Relaxed surfaces of YSi (Cmcm)

Miller indices refer to the conventional cell with roughly a = 4.2 Å, b = 10.5 Å, c = 3.8 Å. A slab's termination, or an adsorbate's site, needn't be the most stable one. Unless it was free, the lattice is the bulk crystal's, which may come from another functional.

A (010) slab (6 Si and 6 Y atoms), relaxed in r2SCAN:
12
Lattice="3.8401 0 0 0 4.2865 0 0 0 28.8261" pbc="T T F"
Y 0.96 0 7.734
Si 2.88 2.143 8.309
Si 0.96 2.143 9.931
Y 2.88 0 10.61
Y 0.96 2.143 12.928
Si 2.88 0 13.622
Si 0.96 0 15.204
Y 2.88 2.143 15.898
Y 0.96 0 18.216
Si 2.88 2.143 18.895
Si 0.96 2.143 20.517
Y 2.88 0 21.092

A (111) slab (12 Si and 12 Y atoms), relaxed in r2SCAN:
24
Lattice="5.6991 0 0 1.612 5.5247 0 0 0 30.0665" pbc="T T F"
Si 5.533 0.252 7.65
Y 1.305 2.853 7.881
Si 4.201 2.103 8.509
Y 4.284 5.07 8.463
Si 5.633 3.016 10.43
Y 5.484 0.069 10.587
Y 2.726 2.211 11.177
Si 4.165 4.793 11.368
Si 4.023 0.176 13.173
Y 5.457 2.751 13.355
Y 2.713 4.884 13.956
Si 2.548 1.936 14.131
Si 4.014 2.844 15.935
Y 5.461 5.42 16.111
Y 1.105 2.028 16.711
Si 2.539 4.604 16.893
Si 4.009 5.511 18.699
Y 3.836 2.569 18.889
Y 6.778 4.711 19.479
Si 0.929 1.764 19.637
Si 2.361 2.677 21.557
Y 3.89 5.234 21.603
Y 5.257 1.927 22.185
Si 6.728 4.528 22.416

A (010) slab (4 Si and 4 Y atoms), relaxed in RPBE:
8
Lattice="3.8671 0 0 0 4.3111 0 0 0 23.605" pbc="T T F"
Y 0.967 0 7.738
Si 2.9 2.156 8.31
Si 0.967 2.156 9.95
Y 2.9 0 10.629
Y 0.967 2.156 12.976
Si 2.9 0 13.655
Si 0.967 0 15.295
Y 2.9 2.156 15.867

A (010) slab with N added as an adsorbate (1 N, 8 Si and 8 Y atoms), relaxed in RPBE with the first 8 atoms held:
17
Lattice="3.8671 4.3111 0 -3.8671 4.3111 0 0 0 23.605" pbc="T T F"
Y -2.9 4.311 6.488
Y 0.967 4.311 6.488
Si -0.967 2.156 7.06
Si -0.967 6.467 7.06
Si 0.967 2.156 8.7
Si 0.967 6.467 8.7
Y -0.967 4.311 9.379
Y 2.9 4.311 9.379
Y 0.967 2.161 11.666
Y 0.967 6.445 11.75
Si -0.979 4.33 12.408
Si 2.913 4.33 12.408
Si -2.9 4.104 14.004
Si 0.967 4.229 13.982
Y -0.804 1.975 14.724
Y -1.13 6.286 14.724
N -2.9 5.138 15.454

A (010) slab with N added as an adsorbate (1 N, 8 Si and 8 Y atoms), relaxed in RPBE with the first 8 atoms held:
17
Lattice="3.8671 4.3111 0 -3.8671 4.3111 0 0 0 23.605" pbc="T T F"
Y -2.9 4.311 6.488
Y 0.967 4.311 6.488
Si -0.967 2.156 7.06
Si -0.967 6.467 7.06
Si 0.967 2.156 8.7
Si 0.967 6.467 8.7
Y -0.967 4.311 9.379
Y 2.9 4.311 9.379
Y 0.966 2.156 11.808
Y 0.967 6.467 11.808
Si -0.967 4.311 12.265
Si 2.9 4.311 12.37
Si -2.651 4.311 14.215
Si 0.718 4.311 14.215
Y -0.967 2.035 14.751
Y -0.967 6.587 14.752
N -0.967 4.309 15.171
